Relaxed crystal structures

GdCu2Si2 (I4/mmm), relaxed in r2SCAN:
{"group": "I4/mmm", "cell": {"a": 3.994, "c": 9.886}, "sites": [["Gd", "2a", 0, 0, 0], ["Cu", "4d", 0, 0.5, 0.25], ["Si", "4e", 0, 0, 0.3805]]}

ScCu2Si2 (I4/mmm), relaxed in BEEF-vdW:
{"group": "I4/mmm", "cell": {"a": 3.823, "c": 10.157}, "sites": [["Sc", "2a", 0, 0, 0], ["Cu", "4d", 0, 0.5, 0.25], ["Si", "4e", 0, 0, 0.3882]]}

ZrCu2Ge2 (I4/mmm), relaxed in r2SCAN:
{"group": "I4/mmm", "cell": {"a": 3.816, "c": 10.585}, "sites": [["Zr", "2a", 0, 0, 0], ["Cu", "4d", 0, 0.5, 0.25], ["Ge", "4e", 0, 0, 0.3867]]}

UCu2Si2 (I4/mmm), relaxed in r2SCAN:
{"group": "I4/mmm", "cell": {"a": 3.983, "c": 10.017}, "sites": [["U", "2a", 0, 0, 0], ["Cu", "4d", 0, 0.5, 0.25], ["Si", "4e", 0, 0, 0.3814]]}

NbCu2Si2 (I4/mmm), relaxed in r2SCAN:
{"group": "I4/mmm", "cell": {"a": 3.552, "c": 10.726}, "sites": [["Nb", "2a", 0, 0, 0], ["Cu", "4d", 0, 0.5, 0.25], ["Si", "4e", 0, 0, 0.3938]]}

TiCu2Si2 (Immm), relaxed in r2SCAN:
{"group": "Immm", "cell": {"a": 2.717, "b": 3.883, "c": 12.233}, "sites": [["Ti", "2a", 0, 0, 0], ["Cu", "4j", 0.5, 0, 0.2128], ["Si", "4i", 0, 0, 0.3951]]}

HfCu2Si2 (Immm), relaxed in r2SCAN:
{"group": "Immm", "cell": {"a": 2.854, "b": 3.946, "c": 12.472}, "sites": [["Hf", "2a", 0, 0, 0], ["Cu", "4j", 0.5, 0, 0.2153], ["Si", "4i", 0, 0, 0.3885]]}

TiCu2Si2 (I4/mmm), relaxed in r2SCAN:
{"group": "I4/mmm", "cell": {"a": 3.597, "c": 10.385}, "sites": [["Ti", "2a", 0, 0, 0], ["Cu", "4d", 0, 0.5, 0.25], ["Si", "4e", 0, 0, 0.3926]]}

ZrCu2As2 (P-3m1), relaxed in r2SCAN:
{"group": "P-3m1", "cell": {"a": 3.948, "c": 6.342}, "sites": [["Zr", "1a", 0, 0, 0], ["Cu", "2d", "1/3", "2/3", 0.6392], ["As", "2d", "1/3", "2/3", 0.2487]]}

Hf8Cu16Si16H (Cm), no spin, relaxed in r2SCAN:
{"group": "Cm", "cell": {"a": 10.507, "b": 10.509, "c": 10.25, "beta": 90.24}, "sites": [["Hf", "2a", 0.0007, 0, -0.003], ["Hf", "2a", 0.5, 0, 0], ["Hf", "4b", 0.2486, 0.2493, 0.0014], ["Hf", "2a", 0.2464, 0, 0.5016], ["Hf", "2a", 0.7476, 0, 0.5027], ["Hf", "4b", -0.003, 0.2493, 0.5027], ["Cu", "4b", 0.1252, 0.1263, 0.2502], ["Cu", "4b", 0.3728, 0.1256, 0.2531], ["Cu", "4b", 0.6233, 0.1247, 0.2517], ["Cu", "4b", 0.8712, 0.1275, 0.2533], ["Cu", "4b", 0.1237, 0.1258, 0.7534], ["Cu", "4b", 0.3739, 0.1248, 0.7504], ["Cu", "4b", 0.6228, 0.1243, 0.752], ["Cu", "4b", 0.8719, 0.126, 0.7535], ["Si", "2a", -0.0029, 0, 0.3973], ["Si", "2a", 0.4981, 0, 0.3903], ["Si", "4b", 0.247, 0.2498, 0.3931], ["Si", "2a", -0.0029, 0, 0.6173], ["Si", "2a", 0.498, 0, 0.6118], ["Si", "4b", 0.2473, 0.2501, 0.6141], ["Si", "2a", 0.2546, 0, 0.1097], ["Si", "2a", 0.7488, 0, 0.1128], ["Si", "4b", -0.0022, 0.2523, 0.1117], ["Si", "2a", 0.2507, 0, 0.889], ["Si", "2a", 0.7479, 0, 0.8912], ["Si", "4b", -0.0016, 0.2513, 0.8903], ["H", "2a", 0.026, 0, 0.177]]}

Hf8Cu16Si16H (Pmm2), no spin, relaxed in r2SCAN:
{"group": "Pmm2", "cell": {"a": 7.44, "b": 7.441, "c": 10.191}, "sites": [["Hf", "2g", 0, 0.2468, -0.0019], ["Hf", "2h", 0.5, 0.2498, 0], ["Hf", "2e", 0.2509, 0, 0.5019], ["Hf", "2f", 0.2499, 0.5, 0.5006], ["Cu", "1a", 0, 0, 0.2606], ["Cu", "1b", 0, 0.5, 0.2493], ["Cu", "1c", 0.5, 0, 0.256], ["Cu", "1d", 0.5, 0.5, 0.249], ["Cu", "4i", 0.2482, 0.249, 0.2498], ["Cu", "1a", 0, 0, 0.7529], ["Cu", "1b", 0, 0.5, 0.7518], ["Cu", "1c", 0.5, 0, 0.7478], ["Cu", "1d", 0.5, 0.5, 0.7501], ["Cu", "4i", 0.2509, 0.2506, 0.7502], ["Si", "2g", 0, 0.2526, 0.3915], ["Si", "2h", 0.5, 0.252, 0.3894], ["Si", "2g", 0, 0.2495, 0.6132], ["Si", "2h", 0.5, 0.251, 0.6109], ["Si", "2e", 0.2583, 0, 0.1125], ["Si", "2f", 0.2496, 0.5, 0.1109], ["Si", "2e", 0.2543, 0, 0.8879], ["Si", "2f", 0.2508, 0.5, 0.8895], ["H", "1a", 0, 0, 0.0698]]}

HfCu2Si2 (Cmcm), relaxed in r2SCAN:
{"group": "Cmcm", "cell": {"a": 3.672, "b": 21.195, "c": 3.679}, "sites": [["Hf", "4c", 0, 0.8492, 0.25], ["Cu", "4c", 0, 0.0409, 0.25], ["Cu", "4c", 0, 0.4586, 0.25], ["Si", "4c", 0, 0.6126, 0.25], ["Si", "4c", 0, 0.25, 0.25]]}

HfCu2Si2 (P4/nmm), relaxed in r2SCAN:
{"group": "P4/nmm", "origin": 2, "cell": {"a": 3.748, "c": 10.046}, "sites": [["Hf", "2c", 0.25, 0.25, 0.2565], ["Si", "2a", 0.75, 0.25, 0], ["Cu", "2b", 0.75, 0.25, 0.5], ["Cu", "2c", 0.25, 0.25, 0.8614], ["Si", "2c", 0.25, 0.25, 0.6401]]}
